Relaxed surfaces of BiSb3O4F12 (P1)

Miller indices refer to the conventional cell with roughly a = 5.1 Å, b = 9.9 Å, c = 5.5 Å, alpha = 90.0°, beta = 90.0°, gamma = 90.0°. A slab's termination, or an adsorbate's site, needn't be the most stable one. Unless it was free, the lattice is the bulk crystal's, which may come from another functional.

A (010) slab (2 Bi, 24 F, 8 O and 6 Sb atoms), relaxed in r2SCAN+rVV10 with the first 20 atoms held:
40
Lattice="5.1929 0 0 -0.0087 5.5059 0 0 0 32.501" pbc="T T F"
F 4.792 0.048 11.877
F 3.036 2.74 11.979
F 0.977 1.838 13.284
F 1.617 4.467 13.28
Bi 4.971 0.079 13.819
Sb 2.648 2.835 13.795
O 3.363 1.14 14.28
O 4.228 3.797 14.254
F 1.823 3.052 15.442
F 0.757 0.296 15.485
F 3.328 0.067 17.016
F 4.525 2.81 17.019
O 1.025 1.037 18.271
O 1.64 3.792 18.26
Sb 0.174 2.676 18.658
Sb 2.487 5.428 18.661
F 3.695 1.536 19.12
F 4.161 4.292 19.11
F 0.407 2.656 20.493
F 2.256 5.39 20.497
F 3.32 0.254 7.326
F 4.487 2.993 7.325
O 0.975 1.181 8.548
O 1.635 3.936 8.531
Sb 2.473 0.085 8.965
Sb 0.143 2.838 8.964
F 4.145 4.465 9.444
F 3.658 1.713 9.456
F 2.206 0.041 10.806
F 0.417 2.819 10.804
F 4.776 5.359 21.567
F 3.114 2.542 21.697
F 1.007 1.66 22.95
F 1.664 4.29 22.953
Sb 2.673 2.646 23.511
Bi 5.001 5.396 23.523
O 3.378 0.944 24.041
O 4.268 3.593 24.014
F 1.807 2.891 25.139
F 0.812 0.142 25.193

A (010) slab (2 Bi, 24 F, 8 O and 6 Sb atoms), relaxed in r2SCAN+rVV10 with the first 20 atoms held:
40
Lattice="5.1929 0 0 -0.0087 5.5059 0 0 0 32.8661" pbc="T T F"
F 3.328 0.067 12.369
F 4.525 2.81 12.372
O 1.025 1.037 13.624
O 1.64 3.792 13.613
Sb 0.174 2.676 14.011
Sb 2.487 5.428 14.014
F 3.695 1.536 14.473
F 4.161 4.292 14.463
F 0.407 2.656 15.846
F 2.256 5.39 15.85
F 4.812 5.392 17.016
F 3.065 2.578 17.119
F 1.006 1.676 18.423
F 1.646 4.305 18.419
Sb 2.677 2.673 18.935
Bi 4.991 5.423 18.958
O 3.392 0.977 19.419
O 4.257 3.635 19.394
F 0.785 0.134 20.624
F 1.851 2.89 20.581
F 4.701 0.191 7.279
F 3.121 2.886 7.4
F 0.975 2.029 8.619
F 1.635 4.658 8.624
Bi 4.963 0.266 9.228
Sb 2.643 3.02 9.199
O 4.23 3.968 9.723
O 3.34 1.323 9.755
F 1.75 3.256 10.818
F 0.808 0.498 10.878
F 4.544 2.648 22.094
F 3.365 5.403 22.09
O 1.023 0.828 23.335
O 1.709 3.581 23.333
Sb 0.206 2.496 23.734
Sb 2.52 5.249 23.738
F 3.697 1.383 24.212
F 4.224 4.14 24.207
F 0.439 2.453 25.577
F 2.284 5.201 25.58

A (010) slab (3 Bi, 36 F, 12 O and 9 Sb atoms), relaxed in r2SCAN+rVV10 with the first 24 atoms held:
60
Lattice="5.1929 0 0 -0.0087 5.5059 0 0 0 42.2873" pbc="T T F"
F 1.823 3.052 15.442
F 0.757 0.296 15.485
F 3.328 0.067 17.016
F 4.525 2.81 17.019
O 1.025 1.037 18.271
O 1.64 3.792 18.26
Sb 0.174 2.676 18.658
Sb 2.487 5.428 18.661
F 3.695 1.536 19.12
F 4.161 4.292 19.11
F 0.407 2.656 20.493
F 2.256 5.39 20.497
F 4.812 5.392 21.663
F 3.065 2.578 21.766
F 1.006 1.676 23.07
F 1.646 4.305 23.066
Sb 2.677 2.673 23.582
Bi 4.991 5.423 23.605
O 4.257 3.635 24.041
O 3.392 0.977 24.066
F 1.851 2.89 25.228
F 0.785 0.134 25.271
F 4.554 2.648 26.805
F 3.348 5.411 26.803
F 3.322 0.248 7.291
F 4.474 2.986 7.29
O 0.972 1.176 8.503
O 1.626 3.933 8.486
Sb 2.466 0.079 8.925
Sb 0.138 2.831 8.924
F 3.654 1.705 9.423
F 4.137 4.456 9.41
F 2.189 0.034 10.765
F 0.423 2.81 10.763
F 4.757 0.029 11.844
F 3.069 2.711 11.97
F 0.968 1.835 13.255
F 1.636 4.459 13.252
Bi 4.971 0.057 13.802
Sb 2.648 2.813 13.788
O 3.331 1.099 14.298
O 4.254 3.747 14.267
O 1.701 3.586 28.04
O 1.021 0.83 28.051
Sb 0.203 2.496 28.45
Sb 2.516 5.249 28.454
F 3.706 1.375 28.928
F 4.207 4.131 28.917
F 0.463 2.475 30.292
F 2.258 5.209 30.296
F 4.792 5.185 31.382
F 3.154 2.368 31.512
F 1.04 1.485 32.758
F 1.693 4.116 32.761
Sb 2.704 2.474 33.323
Bi 5.031 5.224 33.337
O 4.296 3.423 33.832
O 3.411 0.774 33.86
F 1.831 2.719 34.948
F 0.839 5.475 35.003
